Relaxed point defects in CdP2 (P43212)

Each is one defect in a periodic cell, named by the atoms that it adds and removes. Nearby atoms may have rearranged, and its site needn't be the most stable one. Unless it was free, the lattice is the bulk crystal's, which may come from another functional.

One interstitial P atom (Cd32P65, charge +3), loosely relaxed in r2SCAN:
97
Lattice="10.6356 0 0 0 10.6356 0 0 0 19.8375" pbc="T T T"
P 3.112 3.107 0.24
Cd 3.337 0.502 0.824
Cd 8.595 6.196 0.947
Cd 8.637 0.824 0.97
Cd 3.498 6.284 0.964
P 6.855 4.322 1.333
P 1.469 9.514 1.298
P 6.831 9.634 1.29
P 1.545 4.565 1.434
P 7.862 2.786 2.478
P 2.555 2.924 2.472
P 5.254 5.238 2.533
P 2.546 8.089 2.522
P 7.841 8.134 2.478
P 5.188 10.531 2.474
P 10.523 10.504 2.472
P 10.415 5.211 2.56
P 4.222 3.716 3.661
P 9.482 3.653 3.693
P 4.17 9.04 3.676
P 9.47 9.032 3.66
Cd 5.996 1.836 4.03
Cd 0.603 1.761 4.064
Cd 0.637 7.234 4.1
Cd 5.989 7.223 4.068
Cd 3.48 4.63 5.97
Cd 8.788 4.64 5.976
Cd 3.486 9.954 5.957
Cd 8.789 9.958 5.953
P 1.66 1.133 6.268
P 6.953 1.125 6.261
P 1.638 6.425 6.27
P 6.962 6.454 6.268
P 0.135 0.106 7.417
P 5.448 0.101 7.431
P 0.126 5.416 7.444
P 5.454 5.418 7.426
P 2.533 8.066 7.448
P 7.849 2.745 7.46
P 2.536 2.759 7.469
P 7.854 8.077 7.468
P 1.023 3.79 8.628
P 6.351 3.795 8.623
P 1.031 9.113 8.607
P 6.344 9.115 8.623
Cd 4.516 1.987 8.967
Cd 9.825 1.977 8.968
Cd 4.509 7.31 8.964
Cd 9.827 7.314 8.97
Cd 1.989 4.523 10.875
Cd 7.308 4.515 10.875
Cd 1.983 9.825 10.864
Cd 7.309 9.829 10.87
P 3.793 1.021 11.213
P 9.104 1.034 11.226
P 3.797 6.36 11.218
P 9.116 6.35 11.216
P 0.103 0.135 12.403
P 5.42 0.129 12.401
P 2.761 2.537 12.366
P 8.066 2.537 12.392
P 0.103 5.455 12.408
P 5.423 5.463 12.41
P 2.753 7.861 12.383
P 8.077 7.86 12.372
P 6.431 1.638 13.577
P 1.125 1.661 13.551
P 1.124 6.967 13.571
P 6.461 6.963 13.577
Cd 4.64 3.486 13.86
Cd 9.955 3.49 13.884
Cd 4.654 8.796 13.878
Cd 9.957 8.802 13.887
Cd 1.795 0.618 15.747
Cd 7.233 0.656 15.772
Cd 1.851 6.002 15.788
Cd 7.22 5.978 15.78
P 3.707 4.203 16.158
P 9.045 4.164 16.174
P 3.664 9.502 16.158
P 9.031 9.479 16.182
P 2.841 2.543 17.275
P 5.23 5.229 17.307
P 2.807 7.862 17.343
P 5.179 10.481 17.328
P 8.12 2.547 17.36
P 10.542 5.202 17.353
P 8.138 7.841 17.361
P 10.522 10.531 17.351
P 4.437 1.597 18.426
P 9.64 6.828 18.548
P 4.337 6.853 18.495
P 9.596 1.5 18.554
Cd 0.752 3.304 18.85
Cd 0.831 8.629 18.832
Cd 6.245 3.456 18.874
Cd 6.203 8.613 18.875

One interstitial P atom (Cd32P65, charge -1), relaxed in r2SCAN:
97
Lattice="10.6356 0 0 0 10.6356 0 0 0 19.8375" pbc="T T T"
Cd 8.732 0.859 0.893
Cd 2.904 1.073 0.897
P 0.655 2.62 0.932
Cd 3.388 6.115 1.024
Cd 8.768 6.085 1.003
P 6.912 4.28 1.308
P 1.5 9.529 1.307
P 6.852 9.668 1.302
P 1.675 4.296 1.732
P 7.885 8.119 2.442
P 5.152 10.589 2.402
P 7.92 2.766 2.47
P 5.339 5.256 2.531
P 2.563 8.082 2.509
P 10.525 10.47 2.503
P 10.565 5.234 2.711
P 2.856 2.892 2.886
P 4.204 9.081 3.637
P 9.505 3.651 3.733
P 9.471 8.997 3.682
P 4.511 3.829 3.93
Cd 0.716 1.819 3.971
Cd 6.083 1.782 3.98
Cd 6.027 7.255 4.012
Cd 0.671 7.241 4.104
Cd 8.759 4.649 5.933
Cd 3.471 9.967 5.907
Cd 8.805 9.967 5.928
Cd 3.52 4.728 6.048
P 1.63 1.13 6.277
P 6.976 1.132 6.276
P 1.653 6.479 6.314
P 6.943 6.477 6.291
P 0.136 0.1 7.445
P 5.46 0.104 7.416
P 0.132 5.422 7.436
P 2.533 2.765 7.459
P 7.855 2.763 7.479
P 5.483 5.471 7.532
P 2.551 8.103 7.506
P 7.869 8.093 7.471
P 1.023 3.79 8.628
P 6.363 9.134 8.625
P 6.355 3.784 8.653
P 1.021 9.115 8.653
Cd 4.504 1.979 8.941
Cd 9.825 1.98 8.962
Cd 9.826 7.297 8.963
Cd 4.529 7.361 9.009
Cd 1.985 4.495 10.872
Cd 7.307 4.477 10.892
Cd 1.971 9.817 10.893
Cd 7.296 9.816 10.877
P 3.778 1.015 11.193
P 9.105 1.004 11.208
P 3.784 6.341 11.211
P 9.108 6.311 11.2
P 8.06 7.821 12.341
P 0.081 0.106 12.416
P 5.39 0.102 12.391
P 2.749 2.515 12.37
P 8.06 2.495 12.377
P 0.098 5.424 12.402
P 5.412 5.44 12.394
P 2.748 7.839 12.379
P 1.121 1.613 13.566
P 6.425 1.596 13.557
P 1.123 6.935 13.562
P 6.435 6.946 13.554
Cd 9.945 3.445 13.894
Cd 4.657 3.461 13.878
Cd 9.928 8.736 13.883
Cd 4.624 8.777 13.924
Cd 1.814 0.567 15.788
Cd 7.063 0.574 15.799
Cd 1.857 5.987 15.807
Cd 7.073 5.981 15.818
P 3.708 4.192 16.104
P 8.88 4.165 16.075
P 8.881 9.366 16.092
P 3.672 9.442 16.197
P 2.814 2.511 17.198
P 7.982 2.513 17.247
P 10.414 5.235 17.175
P 10.4 10.425 17.198
P 5.162 5.189 17.357
P 2.75 7.836 17.397
P 8.012 7.807 17.385
P 5.141 10.501 17.383
P 9.497 1.421 18.326
Cd 0.739 3.291 18.437
P 4.213 1.526 18.517
P 9.57 6.786 18.494
P 4.253 6.803 18.564
Cd 6.108 3.29 18.902
Cd 0.746 8.642 18.862
Cd 6.092 8.642 18.939

One interstitial P atom (Cd32P65, charge +2, atomic moments summing to 0.5 μB), loosely relaxed in r2SCAN:
97
Lattice="10.6356 0 0 0 10.6356 0 0 0 19.8375" pbc="T T T"
Cd 3.387 0.588 0.738
Cd 8.646 0.808 0.918
Cd 8.562 6.17 0.893
Cd 3.461 6.288 0.956
P 1.465 2.394 1.242
P 6.819 4.29 1.251
P 1.484 9.553 1.323
P 6.801 9.635 1.271
P 1.537 4.551 1.645
P 7.844 2.779 2.408
P 7.836 8.13 2.439
P 5.264 5.228 2.485
P 2.507 8.081 2.527
P 5.158 10.522 2.469
P 10.492 10.51 2.495
P 10.323 5.277 2.568
P 2.35 3.208 3.105
P 4.379 3.724 3.732
P 9.368 3.699 3.686
P 4.158 9.015 3.662
P 9.437 9.014 3.663
Cd 6.061 1.762 3.993
Cd 6.007 7.222 4.03
Cd 0.589 7.206 4.087
Cd 0.368 1.776 4.212
Cd 3.469 9.922 5.936
Cd 3.492 4.625 5.984
Cd 8.745 4.63 5.98
Cd 8.782 9.93 5.954
P 1.616 1.074 6.298
P 6.952 1.104 6.265
P 1.629 6.413 6.258
P 6.934 6.443 6.268
P 5.436 0.082 7.419
P 0.118 5.389 7.419
P 0.109 0.059 7.465
P 2.509 2.723 7.454
P 7.831 2.731 7.47
P 5.439 5.418 7.453
P 2.523 8.047 7.451
P 7.834 8.053 7.471
P 1.012 3.769 8.62
P 6.327 3.773 8.625
P 1.017 9.06 8.629
P 6.332 9.101 8.624
Cd 4.499 1.961 8.957
Cd 9.809 1.969 8.973
Cd 4.494 7.305 8.971
Cd 9.818 7.266 8.962
Cd 1.994 4.489 10.864
Cd 7.305 4.475 10.867
Cd 1.981 9.787 10.875
Cd 7.307 9.809 10.87
P 3.786 0.991 11.2
P 9.11 1.003 11.213
P 3.796 6.321 11.203
P 9.109 6.308 11.207
P 0.102 0.105 12.396
P 5.418 0.105 12.392
P 2.764 2.507 12.361
P 8.077 2.512 12.371
P 0.108 5.425 12.397
P 5.427 5.427 12.386
P 2.759 7.822 12.368
P 8.082 7.827 12.36
P 1.127 1.624 13.544
P 6.455 6.934 13.549
P 6.443 1.618 13.551
P 1.133 6.93 13.562
Cd 4.656 3.462 13.864
Cd 9.959 3.459 13.887
Cd 4.646 8.759 13.876
Cd 9.969 8.764 13.879
Cd 1.849 0.6 15.755
Cd 7.203 0.631 15.754
Cd 1.853 5.99 15.804
Cd 7.184 5.975 15.788
P 3.715 4.193 16.117
P 9.018 4.169 16.145
P 3.695 9.457 16.132
P 9.016 9.458 16.139
P 2.866 2.506 17.232
P 8.092 2.532 17.305
P 5.213 5.204 17.306
P 10.506 5.226 17.317
P 8.111 7.849 17.34
P 5.222 10.493 17.262
P 10.511 10.504 17.295
P 2.791 7.863 17.358
P 4.362 1.502 18.432
P 9.573 1.48 18.478
P 4.318 6.831 18.496
P 9.615 6.84 18.528
Cd 0.845 3.229 18.575
Cd 6.167 3.333 18.819
Cd 6.16 8.643 18.84
Cd 0.814 8.648 18.851

Cd in place of one P atom (Cd33P63, charge -1), relaxed in r2SCAN:
96
Lattice="10.6356 0 0 0 10.6356 0 0 0 19.8375" pbc="T T T"
Cd 8.637 0.816 0.95
Cd 3.329 0.807 0.978
Cd 3.319 6.13 0.958
Cd 8.648 6.151 0.96
P 1.501 4.296 1.307
P 6.841 4.306 1.313
P 1.507 9.611 1.296
P 6.827 9.609 1.306
P 2.54 2.788 2.466
P 7.868 2.79 2.468
P 5.2 5.192 2.499
P 10.518 5.197 2.507
P 2.54 8.105 2.464
P 7.864 8.11 2.475
P 5.202 10.498 2.511
P 10.517 10.514 2.494
P 4.164 3.689 3.663
P 9.485 3.693 3.672
P 4.16 9 3.672
P 9.483 9.02 3.672
Cd 0.657 1.851 4.005
Cd 5.971 1.85 3.997
Cd 0.654 7.177 4.006
Cd 5.969 7.167 4.001
Cd 3.432 4.64 5.919
Cd 8.748 4.663 5.915
Cd 3.444 9.955 5.934
Cd 8.753 9.973 5.934
P 1.605 1.129 6.253
P 6.897 1.138 6.252
P 1.598 6.453 6.254
P 6.904 6.46 6.253
P 0.097 0.117 7.427
P 5.398 0.115 7.436
P 7.789 2.786 7.419
P 0.09 5.423 7.418
P 5.393 5.429 7.413
P 2.5 2.757 7.452
P 2.492 8.076 7.462
P 7.798 8.087 7.452
P 0.981 3.785 8.605
P 6.292 3.805 8.609
P 0.996 9.13 8.631
P 6.29 9.111 8.619
Cd 9.728 1.989 8.947
Cd 9.791 7.33 8.94
Cd 4.447 1.974 9.026
Cd 4.463 7.298 8.979
Cd 7.271 4.57 10.844
Cd 1.982 4.457 10.863
Cd 1.985 9.634 10.947
Cd 7.229 9.883 10.868
P 8.925 1.098 11.138
P 3.813 6.296 11.233
P 9.087 6.403 11.19
P 3.674 0.987 11.263
P 7.959 2.62 12.332
P 0.06 5.408 12.33
P 5.34 0.137 12.42
P 5.449 5.453 12.43
P 2.772 7.751 12.439
P 8.089 7.91 12.394
P 2.782 2.619 12.475
Cd 0.187 0.291 12.568
P 6.418 1.649 13.562
P 1.175 6.768 13.58
P 6.466 6.98 13.583
P 1.282 2.107 13.947
Cd 4.689 3.503 13.945
Cd 9.819 3.541 13.875
Cd 10.121 8.634 13.898
Cd 4.637 8.793 13.932
Cd 7.199 0.653 15.78
Cd 7.161 6.015 15.836
Cd 1.934 0.728 15.911
Cd 1.88 5.899 15.864
P 9.068 9.49 16.128
P 3.733 4.141 16.246
P 8.982 4.2 16.193
P 3.705 9.506 16.203
P 5.235 10.527 17.349
P 10.539 10.535 17.327
P 8.104 2.542 17.358
P 5.226 5.219 17.376
P 10.501 5.202 17.353
P 2.8 7.857 17.372
P 8.135 7.895 17.359
P 2.86 2.559 17.515
P 9.608 1.507 18.527
P 9.619 6.846 18.541
P 4.385 1.505 18.611
P 4.309 6.843 18.558
Cd 0.8 3.323 18.888
Cd 6.19 3.337 18.892
Cd 6.159 8.646 18.869
Cd 0.829 8.652 18.86

Cd in place of one P atom (Cd33P63, charge -3), relaxed in r2SCAN:
96
Lattice="10.6356 0 0 0 10.6356 0 0 0 19.8375" pbc="T T T"
Cd 8.615 0.789 0.946
Cd 3.319 0.779 0.961
Cd 3.292 6.105 0.964
Cd 8.624 6.092 0.956
P 1.497 4.266 1.299
P 6.83 4.271 1.306
P 1.513 9.584 1.292
P 6.805 9.593 1.301
P 2.529 2.756 2.45
P 7.848 8.08 2.446
P 7.856 2.761 2.466
P 5.195 5.174 2.486
P 10.514 5.172 2.492
P 2.523 8.079 2.47
P 5.192 10.488 2.516
P 10.517 10.495 2.477
P 4.15 3.671 3.656
P 9.481 3.672 3.67
P 4.149 8.984 3.68
P 9.469 8.996 3.651
Cd 0.652 1.833 3.998
Cd 5.956 1.841 4.003
Cd 0.628 7.147 4
Cd 5.964 7.155 3.984
Cd 3.428 4.64 5.914
Cd 8.764 4.676 5.917
Cd 8.769 9.982 5.917
Cd 3.457 9.949 5.958
P 1.607 6.45 6.245
P 6.915 6.475 6.243
P 1.624 1.138 6.25
P 6.917 1.151 6.254
P 0.103 0.129 7.414
P 5.423 0.116 7.441
P 7.805 2.806 7.43
P 0.102 5.428 7.419
P 5.393 5.456 7.406
P 7.827 8.099 7.443
P 2.516 2.763 7.459
P 2.49 8.085 7.485
P 0.998 3.79 8.607
P 6.294 3.827 8.595
P 6.333 9.121 8.625
P 1.013 9.167 8.644
Cd 9.823 7.353 8.947
Cd 4.482 1.988 9.017
Cd 9.752 1.987 8.968
Cd 4.483 7.341 8.985
Cd 2.019 4.506 10.843
Cd 7.252 4.584 10.848
Cd 7.298 9.895 10.882
Cd 1.869 9.803 10.993
P 3.725 1.025 11.247
P 9.005 1.098 11.174
P 3.82 6.362 11.24
P 9.084 6.411 11.186
P 7.964 2.621 12.311
P 0.071 5.424 12.309
P 5.376 0.158 12.408
P 2.904 2.694 12.422
P 5.451 5.503 12.444
P 2.738 7.824 12.398
P 8.124 7.924 12.414
Cd 0.195 0.374 12.785
P 6.454 1.65 13.572
P 1.151 6.815 13.554
P 6.479 7.022 13.596
Cd 9.833 3.521 13.841
P 1.416 2.265 13.945
Cd 10.134 8.725 13.941
Cd 4.611 8.824 13.903
Cd 4.768 3.527 13.959
Cd 7.242 0.603 15.768
Cd 1.838 0.658 15.834
Cd 1.858 5.862 15.803
Cd 7.154 6.015 15.85
P 3.72 4.124 16.24
P 8.97 4.173 16.178
P 9.039 9.412 16.189
P 3.667 9.488 16.191
P 10.493 5.178 17.338
P 2.75 7.827 17.347
P 5.213 10.5 17.329
P 8.087 2.518 17.357
P 5.202 5.209 17.387
P 10.504 10.505 17.367
P 2.829 2.514 17.475
P 8.093 7.839 17.459
P 9.589 1.499 18.54
P 4.356 1.483 18.589
P 4.243 6.825 18.552
P 9.62 6.787 18.574
Cd 0.797 3.303 18.874
Cd 6.166 3.31 18.883
Cd 0.803 8.613 18.873
Cd 6.094 8.606 18.891

Cd in place of one P atom (Cd33P63, charge -2, atomic moments summing to 0.4 μB), relaxed in r2SCAN:
96
Lattice="10.6356 0 0 0 10.6356 0 0 0 19.8375" pbc="T T T"
Cd 8.63 0.805 0.948
Cd 3.329 0.796 0.97
Cd 3.311 6.119 0.96
Cd 8.643 6.126 0.962
P 1.502 4.283 1.303
P 6.839 4.292 1.308
P 1.511 9.6 1.295
P 6.819 9.601 1.306
P 2.54 2.777 2.459
P 7.866 2.78 2.467
P 5.2 5.181 2.495
P 10.518 5.18 2.504
P 2.536 8.095 2.466
P 7.86 8.098 2.466
P 5.199 10.493 2.514
P 10.519 10.506 2.489
P 4.165 3.677 3.663
P 9.485 3.681 3.677
P 4.158 8.993 3.676
P 9.48 9.011 3.668
Cd 0.66 1.844 4.003
Cd 5.971 1.843 4
Cd 0.645 7.163 4
Cd 5.968 7.161 3.995
Cd 3.434 4.63 5.918
Cd 8.753 4.666 5.92
Cd 3.449 9.947 5.945
Cd 8.762 9.977 5.934
P 1.607 6.44 6.238
P 6.909 6.466 6.249
P 1.615 1.129 6.251
P 6.903 1.14 6.255
P 0.105 0.118 7.423
P 5.404 0.114 7.44
P 7.796 2.792 7.422
P 0.101 5.422 7.414
P 5.394 5.44 7.408
P 2.506 2.754 7.457
P 2.489 8.07 7.461
P 7.81 8.091 7.451
P 0.992 3.786 8.608
P 6.295 3.815 8.601
P 1.014 9.141 8.636
P 6.306 9.113 8.622
Cd 9.811 7.337 8.945
Cd 4.464 1.981 9.029
Cd 9.742 1.988 8.957
Cd 4.467 7.315 8.982
Cd 7.261 4.577 10.849
Cd 1.997 4.474 10.862
Cd 7.244 9.886 10.882
Cd 1.929 9.726 10.967
P 8.933 1.105 11.141
P 3.813 6.325 11.238
P 9.082 6.409 11.192
P 3.704 1.01 11.262
P 7.955 2.624 12.328
P 0.063 5.414 12.321
P 5.355 0.151 12.426
P 5.443 5.47 12.437
P 2.751 7.789 12.414
P 8.1 7.917 12.409
P 2.837 2.655 12.461
Cd 0.166 0.318 12.625
P 6.432 1.654 13.577
P 1.158 6.794 13.564
P 6.465 6.996 13.587
P 1.326 2.147 13.923
Cd 9.829 3.531 13.86
Cd 10.132 8.698 13.904
Cd 4.619 8.805 13.917
Cd 4.718 3.514 13.957
Cd 7.228 0.628 15.772
Cd 1.865 5.889 15.833
Cd 7.16 6.022 15.842
Cd 1.894 0.711 15.881
P 9.056 9.448 16.149
P 3.724 4.139 16.247
P 8.978 4.191 16.183
P 3.688 9.503 16.199
P 10.497 5.194 17.347
P 5.23 10.515 17.339
P 10.519 10.521 17.339
P 8.102 2.534 17.355
P 5.215 5.219 17.379
P 2.778 7.847 17.359
P 8.118 7.87 17.411
P 2.848 2.543 17.501
P 9.602 1.503 18.532
P 4.377 1.496 18.6
P 4.279 6.838 18.555
P 9.622 6.82 18.562
Cd 0.796 3.317 18.882
Cd 6.184 3.329 18.883
Cd 0.817 8.639 18.861
Cd 6.134 8.628 18.879

P in place of one Cd atom (Cd31P65, charge +1), loosely relaxed in r2SCAN:
96
Lattice="10.6356 0 0 0 10.6356 0 0 0 19.8375" pbc="T T T"
Cd 8.448 0.832 0.782
Cd 3.376 0.803 0.915
Cd 3.314 6.14 0.984
Cd 8.584 6.193 1.009
P 1.411 4.343 1.221
P 6.781 9.601 1.322
P 1.558 9.66 1.268
P 6.751 4.318 1.36
P 10.481 0.024 2.262
P 2.278 2.73 2.388
P 7.788 2.731 2.417
P 10.529 5.219 2.509
P 2.515 8.141 2.474
P 7.928 8.211 2.53
P 5.18 10.513 2.525
P 5.077 5.098 2.61
P 9.596 3.523 3.506
P 0.556 1.838 3.616
P 3.999 3.571 3.725
P 4.146 9.01 3.69
P 9.567 9.209 3.662
Cd 5.975 7.193 4.049
Cd 5.937 1.827 4.068
Cd 0.661 7.262 4.071
Cd 8.92 4.493 5.913
Cd 3.468 4.585 6.03
Cd 3.447 10.009 5.982
Cd 8.917 10.026 6.023
P 7.052 6.382 6.205
P 6.986 1.111 6.269
P 1.671 6.447 6.267
P 1.683 1.209 6.357
P 5.49 0.076 7.445
P 0.168 5.393 7.425
P 5.527 5.391 7.386
P 7.922 8.045 7.403
P 0.239 0.119 7.517
P 7.909 2.712 7.468
P 2.569 8.063 7.481
P 2.613 2.745 7.614
P 6.428 3.792 8.616
P 6.418 9.069 8.594
P 1.057 3.812 8.68
P 1.056 9.051 8.673
Cd 4.565 7.267 8.945
Cd 4.616 1.978 9.031
Cd 9.879 1.982 9.012
Cd 9.844 7.263 8.966
Cd 2.019 4.526 10.916
Cd 7.337 4.501 10.898
Cd 2.014 9.812 10.901
Cd 7.327 9.807 10.876
P 3.823 1.013 11.243
P 9.131 1.017 11.241
P 9.14 6.337 11.234
P 3.832 6.352 11.225
P 0.127 0.126 12.432
P 5.447 0.112 12.432
P 2.786 2.53 12.394
P 8.094 2.525 12.399
P 5.447 5.446 12.424
P 0.129 5.454 12.438
P 8.101 7.847 12.388
P 2.796 7.852 12.402
P 1.154 1.641 13.589
P 6.464 1.631 13.59
P 1.158 6.965 13.592
P 6.472 6.957 13.582
Cd 4.66 3.476 13.92
Cd 9.978 3.476 13.915
Cd 4.664 8.79 13.939
Cd 9.974 8.791 13.92
Cd 1.86 0.672 15.829
Cd 7.153 0.668 15.831
Cd 1.85 6.007 15.837
Cd 7.153 6.016 15.831
P 3.68 4.191 16.177
P 8.986 4.212 16.155
P 3.691 9.501 16.205
P 8.985 9.49 16.176
P 8.079 2.589 17.342
P 5.171 5.243 17.34
P 10.48 5.249 17.328
P 10.486 10.546 17.318
P 2.786 2.566 17.376
P 2.772 7.884 17.399
P 8.081 7.883 17.395
P 5.19 10.544 17.368
P 9.585 1.544 18.493
P 4.313 1.566 18.542
P 4.272 6.839 18.566
P 9.58 6.844 18.57
Cd 0.774 3.345 18.788
Cd 0.778 8.67 18.847
Cd 6.144 3.396 18.865
Cd 6.11 8.642 18.881

P in place of one Cd atom (Cd31P65, charge +3), relaxed in r2SCAN:
96
Lattice="10.6356 0 0 0 10.6356 0 0 0 19.8375" pbc="T T T"
Cd 8.521 0.827 0.803
Cd 3.41 0.775 0.896
Cd 3.331 6.075 0.961
Cd 8.65 6.134 1.01
P 1.434 4.247 1.272
P 6.844 9.589 1.298
P 1.577 9.657 1.306
P 6.829 4.251 1.381
P 10.553 0.011 2.379
P 2.365 2.692 2.462
P 7.867 2.689 2.478
P 2.54 8.099 2.457
P 7.98 8.185 2.497
P 5.228 10.488 2.494
P 5.142 5.07 2.577
P 10.574 5.152 2.572
P 9.643 3.495 3.626
P 4.208 8.954 3.628
P 0.65 1.82 3.733
P 4.084 3.563 3.743
P 9.59 9.151 3.696
Cd 5.969 1.786 4.041
Cd 6.046 7.148 3.994
Cd 0.692 7.227 4.047
Cd 3.511 4.719 5.931
Cd 3.588 9.856 5.915
Cd 8.889 4.526 5.973
Cd 8.813 10.014 5.96
P 7.043 6.407 6.214
P 1.776 1.121 6.342
P 6.95 1.129 6.278
P 1.652 6.464 6.269
P 0.153 0.187 7.43
P 2.515 2.812 7.434
P 5.497 5.442 7.388
P 7.909 8.069 7.417
P 5.462 0.091 7.455
P 7.846 2.732 7.494
P 0.166 5.426 7.451
P 2.552 8.077 7.469
P 6.358 3.83 8.614
P 6.391 9.08 8.593
P 1.049 9.153 8.595
P 1.026 3.791 8.66
Cd 4.583 1.999 9.035
Cd 9.814 2.005 9.034
Cd 4.537 7.293 8.976
Cd 9.846 7.329 8.981
Cd 1.992 4.531 10.93
Cd 7.285 4.518 10.913
Cd 1.955 9.836 10.901
Cd 7.291 9.831 10.89
P 3.753 1.048 11.231
P 9.094 1.031 11.245
P 3.797 6.361 11.221
P 9.103 6.367 11.219
P 0.088 0.143 12.438
P 5.398 0.15 12.405
P 8.062 2.547 12.398
P 2.746 2.559 12.409
P 0.089 5.464 12.416
P 5.411 5.467 12.429
P 2.75 7.87 12.383
P 8.073 7.876 12.39
P 6.431 1.644 13.58
P 1.124 1.651 13.595
P 1.131 6.964 13.578
P 6.439 6.987 13.576
Cd 4.642 3.492 13.934
Cd 9.947 3.489 13.92
Cd 4.618 8.817 13.927
Cd 9.959 8.798 13.932
Cd 1.855 0.675 15.83
Cd 7.151 0.668 15.823
Cd 1.844 6.008 15.831
Cd 7.149 6.023 15.829
P 3.68 4.197 16.188
P 8.986 4.212 16.165
P 3.685 9.503 16.211
P 8.98 9.486 16.187
P 8.087 2.578 17.341
P 5.181 5.238 17.35
P 10.492 5.24 17.331
P 10.489 10.542 17.319
P 2.792 2.564 17.374
P 2.772 7.88 17.402
P 8.092 7.869 17.401
P 5.193 10.538 17.365
P 9.602 1.541 18.494
P 4.326 1.567 18.536
P 4.275 6.834 18.567
P 9.599 6.832 18.575
Cd 0.789 3.335 18.786
Cd 0.781 8.675 18.847
Cd 6.167 3.383 18.86
Cd 6.119 8.632 18.87

P in place of one Cd atom (Cd31P65, charge -1), loosely relaxed in r2SCAN:
96
Lattice="10.6356 0 0 0 10.6356 0 0 0 19.8375" pbc="T T T"
Cd 8.515 6.203 0.865
Cd 3.199 0.837 1.027
Cd 3.407 6.22 0.96
Cd 8.789 0.788 1.094
P 1.481 4.482 1.116
P 6.85 4.272 1.299
P 1.474 9.568 1.32
P 6.835 9.661 1.3
P 10.548 5.459 2.277
P 2.294 2.942 2.418
P 7.972 2.835 2.459
P 5.209 5.171 2.499
P 2.588 8.113 2.498
P 7.791 8.101 2.458
P 5.19 10.566 2.488
P 10.615 10.488 2.661
P 9.727 3.896 3.509
P 4.124 3.685 3.619
P 9.469 8.953 3.647
P 4.182 9.066 3.685
Cd 6.023 1.899 3.983
P 0.785 2.671 3.99
Cd 0.701 7.208 4.049
Cd 5.943 7.183 4.011
Cd 3.379 4.479 5.932
Cd 8.856 4.591 5.861
Cd 8.878 9.915 5.934
Cd 3.39 9.992 5.951
P 6.978 1.079 6.224
P 6.961 6.391 6.221
P 1.639 6.385 6.274
P 1.56 1.098 6.355
P 5.471 0.061 7.406
P 7.897 2.712 7.397
P 0.134 5.35 7.434
P 5.452 5.335 7.367
P 7.864 8.012 7.437
P 2.535 8.019 7.468
P 0.161 10.634 7.539
P 2.537 2.651 7.57
P 6.408 3.759 8.582
P 6.36 9.055 8.601
P 1.024 3.75 8.671
P 1.029 8.967 8.707
Cd 4.522 7.226 8.909
Cd 9.822 1.932 8.951
Cd 4.575 1.952 8.971
Cd 9.808 7.204 8.959
Cd 1.989 4.499 10.889
Cd 7.306 4.472 10.864
Cd 2.011 9.795 10.886
Cd 7.3 9.786 10.861
P 3.816 1.005 11.226
P 9.103 1.003 11.221
P 3.804 6.334 11.213
P 9.113 6.305 11.24
P 0.108 0.11 12.403
P 5.431 0.098 12.428
P 2.768 2.511 12.384
P 8.071 2.507 12.386
P 0.11 5.428 12.44
P 5.422 5.42 12.405
P 2.78 7.831 12.4
P 8.078 7.822 12.384
P 1.134 1.613 13.574
P 6.448 1.614 13.59
P 1.14 6.944 13.589
P 6.45 6.922 13.575
Cd 9.954 3.445 13.918
Cd 4.641 3.457 13.919
Cd 4.655 8.77 13.936
Cd 9.961 8.784 13.907
Cd 1.833 0.667 15.835
Cd 1.855 5.995 15.84
Cd 7.147 5.977 15.828
Cd 7.146 0.687 15.856
P 8.996 9.524 16.148
P 3.688 4.183 16.174
P 8.967 4.157 16.161
P 3.683 9.509 16.177
P 5.192 5.209 17.344
P 10.467 5.232 17.286
P 8.076 7.901 17.325
P 10.499 10.528 17.342
P 8.09 2.545 17.402
P 2.768 2.561 17.362
P 2.794 7.878 17.373
P 5.161 10.562 17.36
P 4.322 6.864 18.519
P 9.574 6.857 18.485
P 4.234 1.529 18.577
P 9.596 1.5 18.565
Cd 0.765 3.342 18.799
Cd 6.106 3.316 18.893
Cd 0.812 8.637 18.886
Cd 6.146 8.699 18.883
